Relaxed structures: amorphous Si5Te68Se27

A learned potential made each cell by melting and quenching, and DFT then relaxed it at 0 K.

A cell of the glass, with its volume free (27 Se, 5 Si and 68 Te atoms), relaxed in r2SCAN+rVV10:
100
Lattice="14.9893 0 0 0 14.9893 0 0 0 14.9893" pbc="T T T"
Te 4.791 6.482 0.073
Se 14.407 14.242 0.11
Te 12.273 0.575 0.245
Se 10.028 5.558 0.226
Se 5.101 14.232 0.196
Te 12.511 4.586 0.64
Se 11.974 8.831 0.616
Se 8.484 11.813 0.773
Te 14.559 11.76 1.006
Te 1.172 8.718 1.068
Si 8.033 9.615 1.146
Te 6.853 3.061 1.194
Se 14.946 3.202 1.495
Te 9.4 2.132 1.86
Se 5.931 9.825 2.061
Te 2.203 12.333 2.116
Te 3.099 7.079 2.354
Te 2.368 1.462 2.552
Te 5.163 13.209 2.644
Te 6.716 5.476 2.723
Se 9.105 8.534 2.864
Se 11.677 12.207 3.076
Se 11.636 5.259 3.352
Te 0.693 5.465 3.444
Te 9.574 13.66 3.388
Te 13.094 1.516 3.516
Se 4.52 4.488 3.607
Si 7.133 9.153 3.918
Te 0.343 0.054 4.053
Te 4.436 0.479 4.13
Te 9.631 3.365 4.333
Te 2.673 10.664 4.466
Te 0.152 9.434 4.615
Te 13.367 4.137 4.893
Se 6.031 7.521 4.926
Te 11.845 8.27 5.15
Se 7.892 10.95 5.134
Te 7.947 1.086 5.312
Te 12.935 12.398 5.274
Se 1.142 7.182 5.36
Te 5.186 3.438 5.873
Te 5.732 12.122 5.875
Te 1.246 2.622 6.023
Te 10.148 14.445 5.95
Te 2.356 13.445 6.601
Te 11.402 10.458 6.905
Te 12.458 6.482 7.133
Te 8.274 7.559 7.081
Te 9.866 5.177 7.317
Te 11.898 2.513 7.464
Te 4.175 5.488 7.487
Te 3.083 9.699 7.684
Te 6.401 0.713 7.973
Te 2.286 0.871 7.954
Te 1.422 4.561 7.995
Te 0.397 12.031 8.191
Te 5.776 10.378 8.313
Te 13.749 14.248 8.627
Te 10.148 8.524 8.958
Te 10.304 0.89 9.112
Te 0.025 8.103 9.054
Te 8.027 2.57 9.213
Te 13.757 3.491 9.305
Te 10.944 12.397 9.635
Te 2.839 7.851 9.77
Te 13.031 10.446 10.04
Se 4.799 0.287 10.093
Te 5.749 4.856 10.055
Te 8.782 10.645 10.177
Te 5.781 8.492 10.683
Te 14.135 6.138 10.953
Se 1.827 14.558 10.963
Se 14.427 14.63 11.093
Te 3.362 3.675 11.17
Te 10.377 4.321 11.169
Se 8.124 13.71 11.169
Se 8.581 6.139 11.305
Te 4.936 10.978 11.583
Te 6.169 0.386 12.23
Se 11.222 7.91 12.34
Te 11.303 0.53 12.55
Se 2.436 12.967 12.57
Te 13.753 11.086 12.698
Te 13.056 3.762 12.802
Te 6.86 4.621 12.776
Te 0.628 2.474 12.871
Te 8.993 2.511 12.887
Se 3.155 6.773 13.133
Si 9.371 13.899 13.077
Se 4.675 2.776 13.173
Se 14.732 7.341 13.312
Si 12.967 8.792 13.502
Te 2.245 9.245 13.47
Se 4.432 10.459 14.065
Te 10.443 11.809 14.057
Se 8.175 8.436 14.208
Si 10.354 7.652 14.442
Se 8.17 14.982 14.639
Te 2.59 14.502 14.737
Te 1.693 4.063 14.818

A cell of the glass, with its volume free (27 Se, 5 Si and 68 Te atoms), relaxed in r2SCAN+rVV10:
100
Lattice="15.1536 0 0 0 15.1536 0 0 0 15.1536" pbc="T T T"
Te 0.784 8.169 0.117
Te 6.862 14.882 0.172
Se 8.854 3.403 0.402
Te 14.026 4.447 0.575
Te 9.308 10.515 1.045
Te 1.929 2.204 1.119
Te 13.85 9.755 1.113
Te 1.607 5.029 1.179
Se 3.347 11.489 1.224
Te 1.12 13.001 1.335
Te 13.718 14.699 1.371
Se 4.592 5.004 1.536
Se 6.699 7.664 1.547
Te 10.817 2.839 2.016
Te 7.161 10.025 2.61
Te 11.615 5.392 2.677
Si 4.891 6.858 2.696
Se 4.881 14.626 2.688
Se 3.18 8.387 2.878
Te 14.206 2.422 3.041
Te 0.175 10.847 3.182
Se 11.967 14.553 3.25
Te 11.336 11.982 3.28
Te 11.732 8.753 3.477
Te 4.081 1.651 3.59
Te 6.49 3.146 3.775
Te 9.241 5.603 4.322
Te 1.237 14.949 4.306
Se 8.746 14.972 4.459
Te 14.699 4.625 4.639
Te 7.078 13.035 4.637
Se 2.092 4.595 4.69
Te 3.164 12.979 4.842
Se 5.229 6.508 4.946
Te 14.243 8.574 4.953
Si 3.788 8.287 5.08
Te 9.944 7.992 5.576
Te 12.887 12.358 5.627
Te 7.588 1.658 5.815
Se 4.795 10.117 5.909
Se 8.265 11.32 6.108
Te 10.616 3.795 6.484
Te 1.796 7.838 6.614
Te 1.174 11.985 6.583
Te 0.896 1.215 6.701
Te 2.864 3.113 6.762
Te 12.489 10.096 7.1
Te 12.277 6.036 7.213
Te 10.862 13.784 7.606
Te 7.056 6.411 7.733
Se 12.083 1.963 7.757
Te 14.739 4.806 7.757
Te 2.841 10.202 7.948
Te 4.964 13.165 8.114
Te 7.596 11.958 8.536
Se 6.998 4.011 8.69
Se 3.536 5.559 8.768
Te 13.85 14.048 9.018
Te 10.626 11.432 9.054
Te 8.993 7.824 9.152
Se 14.397 8.475 9.176
Se 9.133 15.082 9.168
Se 3.958 2.026 9.645
Si 4.936 4.046 9.765
Te 4.815 7.576 9.822
Se 0.761 10.109 9.83
Te 10.835 1.739 9.933
Te 1.288 14.71 10.135
Te 15.135 6.176 10.243
Te 5.239 13.517 10.834
Te 14.995 2.507 10.947
Te 7.562 9.468 10.863
Te 6.109 0.969 11.13
Te 11.554 8.212 11.23
Te 12.399 14.712 11.221
Te 12.958 4.372 11.628
Se 5.47 4.662 11.916
Se 9.17 4.882 11.875
Te 2.807 7.707 11.918
Se 2.039 11.236 12.542
Te 9.574 12.771 12.509
Si 9.824 6.952 12.633
Te 3.082 4.842 12.801
Te 1.053 13.978 12.796
Te 8.425 0.256 12.976
Te 13.592 12.17 12.996
Se 8.038 8.228 13.141
Te 11.414 10.15 13.223
Se 11.75 2.746 13.404
Te 0.066 1.591 13.571
Te 14.481 6.413 13.621
Se 5.575 10.079 13.736
Te 3.496 1.864 13.911
Si 10.151 4.285 13.878
Te 3.908 12.084 14.017
Te 4.456 7.841 14.188
Se 8.011 11.978 14.398
Se 10.747 6.393 14.63
Te 11.848 13.651 14.583
Te 5.993 2.319 15.04

A cell of the glass, with its volume free (27 Se, 5 Si and 68 Te atoms), relaxed in r2SCAN+rVV10:
100
Lattice="15.0923 0 0 0 15.0923 0 0 0 15.0923" pbc="T T T"
Te 4.407 0.857 0.071
Te 10.604 9.317 0.218
Se 9.168 12.875 0.337
Te 9.828 6.577 0.411
Te 1.289 13.335 0.358
Te 3.605 10.884 0.498
Te 5.322 3.489 0.57
Se 14.083 14.692 0.555
Se 12.534 3.272 0.688
Si 1.603 6.628 0.778
Te 8.201 1.616 1.168
Te 0.133 1.948 1.15
Te 5.553 7.028 1.175
Se 1.709 4.471 1.547
Te 8.482 10.581 1.577
Se 10.46 0.319 1.81
Te 1.337 10.242 1.915
Te 2.505 0.77 2.083
Te 12.672 6.416 2.305
Te 12.913 13.12 2.487
Te 6.601 14.457 2.49
Te 12.557 9.155 2.615
Se 2.027 7.885 2.671
Te 11.534 2.427 2.89
Te 7.723 7.68 3.019
Te 8.549 3.578 3.13
Te 5.688 3.442 3.4
Te 5.322 11.895 3.384
Te 2.9 5.042 3.956
Te 8.849 14.173 4.198
Se 11.107 5.801 4.34
Se 14.258 9.083 4.796
Se 14.488 0.362 4.87
Te 6.275 9.113 4.932
Se 0.576 5.562 5.112
Te 4.327 0.331 5.255
Te 10.098 10.494 5.275
Se 1.128 12.216 5.306
Te 12.517 11.767 5.542
Si 5.436 13.138 5.58
Si 0.758 14.212 6.248
Se 6.185 3.518 6.346
Se 7.586 13.31 6.296
Te 8.752 2.166 6.367
Te 1.238 3.391 6.383
Te 12.628 5.593 6.409
Se 11.291 13.985 6.392
Si 13.127 0.213 6.725
Te 3.932 5.492 6.748
Te 13.048 8.312 6.866
Te 2.311 8.929 6.896
Te 8.084 5.1 7.039
Se 2.554 0.248 7.141
Te 5.99 7.351 7.157
Se 4.435 11.951 7.219
Se 12.38 2.195 7.464
Te 0.765 11.073 7.812
Te 9.337 10.121 7.999
Se 14.558 14.213 8.164
Te 8.75 0.668 8.636
Te 14.73 3.357 8.664
Te 0.949 7.322 8.661
Te 10.341 7.106 9.014
Te 5.075 2.202 9.106
Te 4.928 13.688 9.086
Te 11.628 10.808 9.312
Se 7.225 12.857 9.81
Se 11.119 13.227 9.9
Se 5.211 9.797 9.964
Te 5.291 4.777 10.073
Te 1.821 4.657 10.242
Te 10.909 1.447 10.34
Te 8.069 4.476 10.391
Te 0.418 9.599 10.383
Te 11.479 4.99 10.698
Te 13.257 7.191 11.049
Te 8.324 7.57 11.006
Si 6.584 11.139 11.198
Te 14.894 12.438 11.46
Te 4.518 1.084 11.604
Se 0.919 0.339 11.834
Se 8.545 10.141 11.81
Te 4.553 8.249 11.888
Te 3.102 12.228 11.879
Te 13.442 0.625 12.336
Te 10.096 12.973 12.299
Te 1.653 2.738 12.437
Se 6.877 1.192 12.637
Te 0.325 6.258 12.569
Te 13.919 3.421 12.696
Te 10.267 0.834 13.03
Se 5.503 12.103 12.98
Te 7.358 3.799 13.077
Te 2.468 9.764 13.119
Te 14.811 11.42 14.044
Te 10.366 3.597 14.123
Te 7.432 7.039 14.081
Se 3.227 6.649 14.279
Se 14.688 7.295 14.986
Te 11.684 12.403 14.979

A cell of the glass, with its volume free (27 Se, 5 Si and 68 Te atoms), relaxed in r2SCAN+rVV10:
100
Lattice="15.0622 0 0 0 15.0622 0 0 0 15.0622" pbc="T T T"
Te 14.455 3.873 0.207
Se 15.019 13.228 0.171
Te 3.31 6.374 0.258
Se 7.469 10.229 0.634
Te 2.965 2.021 0.708
Te 5.714 1.768 0.918
Te 8.838 13.884 1.2
Te 0.457 6.077 1.469
Se 14.44 9.832 1.816
Te 9.675 9.821 2.078
Se 12.085 0.992 2.287
Te 6.114 4.202 2.354
Te 8.95 3.762 2.461
Se 11.934 6.707 2.509
Te 9.25 7.041 2.511
Te 3.22 9.701 2.536
Te 5.745 13.075 2.622
Te 12.195 4.073 2.682
Te 14.79 0.458 2.778
Se 6.263 7.339 2.895
Te 1.222 11.519 3.099
Se 2.549 0.422 3.289
Se 1.956 4.921 3.305
Se 12.371 12.428 3.376
Te 12.612 9.796 3.531
Te 6.492 0.435 3.645
Te 9.925 12.973 3.765
Te 3.345 13.267 4.192
Te 10.9 0.611 4.483
Si 6.027 8.107 4.969
Se 6.631 10.323 5.098
Se 11.614 3.651 5.203
Te 14.557 1.55 5.303
Te 0.345 5.02 5.259
Te 14.832 7.835 5.33
Se 3.845 7.538 5.363
Te 9.582 5.271 5.583
Te 3.538 2.631 5.76
Se 10.315 9.359 5.91
Se 7.289 14.105 5.86
Te 6.053 3.792 5.992
Te 14.989 14.106 6.486
Si 8.176 9.518 6.582
Se 7.383 7.336 6.693
Te 1.518 10.262 6.707
Te 11.512 11.618 6.917
Se 8.794 0.46 6.98
Te 12.719 7.361 7.161
Te 4.326 11.952 7.645
Te 4.002 14.701 7.647
Te 2.158 4.075 7.681
Te 3.366 8.343 7.79
Te 9.648 4.095 8.124
Te 11.855 1.279 8.317
Te 13.665 5.041 8.33
Se 7.983 10.742 8.505
Te 1.443 14.679 8.74
Te 6.056 3.817 8.881
Te 12.519 13.706 8.871
Si 10.194 11.13 8.999
Se 5.272 6.488 9.078
Te 7.223 0.616 9.193
Te 0.22 10.811 9.159
Te 10.863 6.079 9.603
Te 0.568 6.235 9.89
Te 14.104 1.877 10.014
Te 3.498 3.052 10.05
Se 11.262 9.433 10.152
Se 10.348 13.023 10.256
Te 4.4 11.837 10.488
Se 8.523 7.061 10.557
Te 2.4 9.894 10.615
Te 8.65 2.325 10.915
Te 3.849 6.565 11.196
Si 9.466 8.89 11.503
Te 5.205 0.857 11.683
Se 1.414 2.013 11.908
Se 8.066 10.674 11.871
Te 13.312 11.463 11.973
Te 2.537 14.76 12.019
Te 12.566 2.717 12.227
Te 10.562 0.786 12.275
Se 5.345 8.303 12.319
Te 14.85 5.174 12.529
Se 12.677 6.507 12.767
Te 14.421 13.916 12.895
Te 6.482 4.49 13.086
Te 15.054 9.619 13.073
Te 9.254 4.737 13.28
Te 6.911 14.261 13.274
Te 5.335 12.026 13.617
Se 10.148 8.59 13.662
Te 3.04 4.089 13.813
Si 8.958 10.512 14.009
Te 6.182 6.893 14.38
Te 10.47 12.532 14.506
Te 13.459 8.069 14.728
Te 2.645 12.647 14.724
Te 9.539 2.599 15.007
Se 2.866 10.102 15.053

A cell of the glass, with its volume free (27 Se, 5 Si and 68 Te atoms), relaxed in r2SCAN+rVV10:
100
Lattice="15.0897 0 0 0 15.0897 0 0 0 15.0897" pbc="T T T"
Te 8.827 6.553 0.036
Te 8.705 11.14 0.212
Te 5.109 0.819 0.636
Te 7.052 8.808 0.702
Te 14.598 10.524 0.803
Te 2.546 7.989 1.041
Te 11.169 8.627 1.387
Se 5.28 11.346 1.702
Te 1.133 3.309 1.765
Se 1.646 12.773 1.922
Te 12.48 6.374 2.197
Te 6.339 2.663 2.285
Te 8.968 1.551 2.362
Se 9.462 11.957 2.436
Te 11.681 14.828 2.416
Te 8.284 5.665 2.641
Te 3.099 10.869 2.833
Te 12.615 2.239 3.046
Te 2.88 14.957 2.951
Se 15.06 1.476 3.17
Te 4.13 7.377 3.203
Se 0.443 5.243 3.35
Te 7.632 8.356 3.398
Te 6.716 13.068 3.5
Te 11.838 10.226 3.622
Te 14.193 8.968 4.398
Te 11.194 5.983 4.632
Te 8.395 0.071 4.783
Te 4.428 13.985 4.948
Si 1.812 5.114 5.142
Te 11.372 13.856 5.08
Se 3.33 3.402 5.171
Te 13.986 12.689 5.173
Se 2.708 7.218 5.333
Se 6.719 5.225 5.597
Te 8.257 11.172 5.717
Te 9.801 2.576 6.174
Te 13.065 7.342 6.279
Te 5.274 10.615 6.297
Te 0.563 14.64 6.303
Te 7.876 7.269 6.575
Te 2.21 10.577 6.592
Se 0.805 4.788 7.194
Te 7.413 3.366 7.252
Te 10.352 10.115 7.257
Te 13.943 1.438 7.381
Si 2.722 3.548 7.392
Te 11.639 4.237 7.537
Te 7.819 13.643 7.584
Te 5.963 8.664 8.114
Te 11.048 12.619 8.302
Se 2.277 1.583 8.477
Te 13.748 12.11 8.497
Te 2.189 12.605 8.451
Se 4.318 4.652 8.607
Te 2.462 8.321 8.655
Se 15.037 8.895 8.897
Se 4.59 1.028 9.056
Se 12.283 0.53 9.152
Se 7.591 0.755 9.162
Te 10.149 7.438 9.324
Te 7.344 11.931 9.864
Si 4.699 3.009 10.196
Te 11.266 3.433 10.157
Te 3.624 10.673 10.204
Se 11.828 8.92 10.465
Te 14.624 7.086 10.759
Te 9.322 0.619 11.042
Se 6.722 3.587 11.013
Se 9.908 5.491 11.045
Te 2.267 6.665 11.09
Te 13.093 12.076 11.308
Se 1.985 14.698 11.26
Te 13.48 0.254 11.514
Se 14.752 2.597 11.597
Te 9.119 12.976 11.793
Te 5.767 6.085 11.852
Se 0.441 11.464 11.956
Te 4.762 12.72 12.002
Se 3.393 3.076 12.104
Si 1.618 1.643 12.29
Se 8.515 8.277 12.437
Te 4.317 8.708 12.501
Te 6.633 10.48 12.566
Te 10.607 9.651 12.762
Si 1.281 13.334 12.985
Te 12.201 6.091 13.112
Te 6.801 1.286 13.475
Te 11.877 3.427 13.722
Te 14.966 8.835 13.711
Se 10.634 14.927 13.966
Se 3.143 12.537 14.066
Se 1.753 1.22 14.511
Te 5.392 5.353 14.519
Te 14.698 14.49 14.548
Se 14.314 6.523 14.71
Te 2.647 5.507 14.779
Te 12.735 12.238 14.782
Te 9.384 3.531 14.935
Te 8.337 14.592 14.925

A cell of the glass, with its volume free (27 Se, 5 Si and 68 Te atoms), relaxed in r2SCAN+rVV10:
100
Lattice="15.2241 0 0 0 15.2241 0 0 0 15.2241" pbc="T T T"
Te 12.759 6.618 0.313
Te 4.734 10.088 0.292
Te 11.155 8.931 0.616
Te 13.05 10.957 0.67
Te 2.756 14.282 0.663
Se 5.755 4.107 0.935
Te 8.217 10.695 1.134
Te 10.124 4.945 1.28
Te 7.909 2.823 1.487
Te 11.686 13.576 1.534
Te 0.769 4.987 1.709
Te 14.451 1.707 2.063
Se 4.174 12.058 2.368
Te 6.956 6.538 2.478
Te 10.433 0.903 2.582
Te 3.519 2.888 2.588
Te 4.156 8.028 2.645
Te 5.167 0.673 2.84
Se 1.716 9.09 2.788
Te 13.816 6.263 2.981
Se 0.568 12.49 3.092
Si 2.415 11.136 3.439
Se 8.705 7.969 3.734
Se 13.131 10.031 3.723
Te 12.308 2.492 3.814
Te 10.574 6.125 3.829
Te 7.622 11.432 3.83
Te 8.022 14.222 3.758
Te 10.673 11.148 4.106
Te 0.708 0.432 4.272
Te 7.072 1.947 4.473
Se 3.84 6.043 4.478
Te 12.923 13.946 4.639
Si 14.268 11.76 4.652
Te 2.011 2.711 4.999
Se 3.715 13.408 5.603
Se 2.8 11.207 5.704
Se 1.29 8.396 6.058
Si 3.331 7.342 6.242
Te 9.896 2.798 6.431
Se 14.409 5.043 6.663
Se 4.841 9.024 6.703
Te 6.993 13.269 6.653
Se 5.953 1.351 6.844
Se 14.794 11.299 6.838
Te 5.471 3.879 6.919
Te 10.755 10.764 6.857
Te 8.498 5.089 7.123
Se 12.872 14.342 7.194
Se 10.799 6.463 7.393
Te 2.281 14.48 7.439
Te 9.572 13.881 7.534
Si 12.79 12.063 7.674
Te 14.096 2.804 7.808
Te 6.843 7.861 7.811
Se 2.757 6.019 8.041
Si 1.178 7.725 8.262
Te 14.029 6.829 8.564
Te 9.526 1.191 8.686
Se 1.213 2.312 8.829
Se 6.029 11.95 8.765
Te 10.121 7.855 9.406
Se 2.9 13.028 9.431
Te 5.142 4.366 9.657
Te 8.17 10.971 9.76
Se 12.295 11.739 9.801
Se 2.167 9.029 9.868
Te 1.069 11.34 10.288
Te 6.1 7.392 10.412
Te 12.65 15.127 10.357
Te 7.323 2.973 10.678
Te 12.706 2.646 10.784
Te 7.686 14.042 10.804
Te 12.575 8.735 10.985
Te 1.311 2.524 11.395
Te 9.8 5.665 11.406
Te 15.14 14.433 11.401
Te 2.356 5.082 11.607
Se 7.033 9.671 11.603
Te 4.187 0.333 11.71
Se 5.604 13.437 12.225
Se 8.808 0.458 12.3
Te 12.376 6.245 12.401
Se 14.45 9.912 12.583
Te 6.25 3.974 13.039
Se 0.809 6.513 13.04
Te 12.725 11.726 13.214
Te 11.976 2.061 13.499
Te 2.701 12.782 13.512
Te 9.621 3.641 13.635
Te 5.437 7.785 13.826
Te 4.814 1.745 13.975
Te 14.402 14.488 14.074
Te 10.182 14.153 14.434
Te 2.139 10.28 14.479
Te 1.143 1.175 14.83
Te 13.932 3.645 14.833
Te 7.651 12.917 14.926
Te 7.822 6.967 15.054
Te 2.195 6.652 15.22
